Relaxed crystal structures

Sr2InGe (P21/m), relaxed in r2SCAN:
{"group": "P2_1/m", "cell": {"a": 6.501, "b": 4.459, "c": 9.428, "beta": 107.62}, "sites": [["Sr", "2e", 0.1958, 0.25, 0.4217], ["Sr", "2e", 0.7207, 0.25, 0.9384], ["In", "2e", 0.6385, 0.25, 0.2844], ["Ge", "2e", 0.148, 0.25, 0.7859]]}

La2InTe (P4/mmm), relaxed in r2SCAN:
{"group": "P4/mmm", "cell": {"a": 3.821, "c": 8.572}, "sites": [["In", "1a", 0, 0, 0], ["Te", "1b", 0, 0, 0.5], ["La", "2h", 0.5, 0.5, 0.2583]]}

La2TlIn (P4/mmm), relaxed in r2SCAN:
{"group": "P4/mmm", "cell": {"a": 3.965, "c": 7.946}, "sites": [["In", "1a", 0, 0, 0], ["Tl", "1b", 0, 0, 0.5], ["La", "2h", 0.5, 0.5, 0.2482]]}
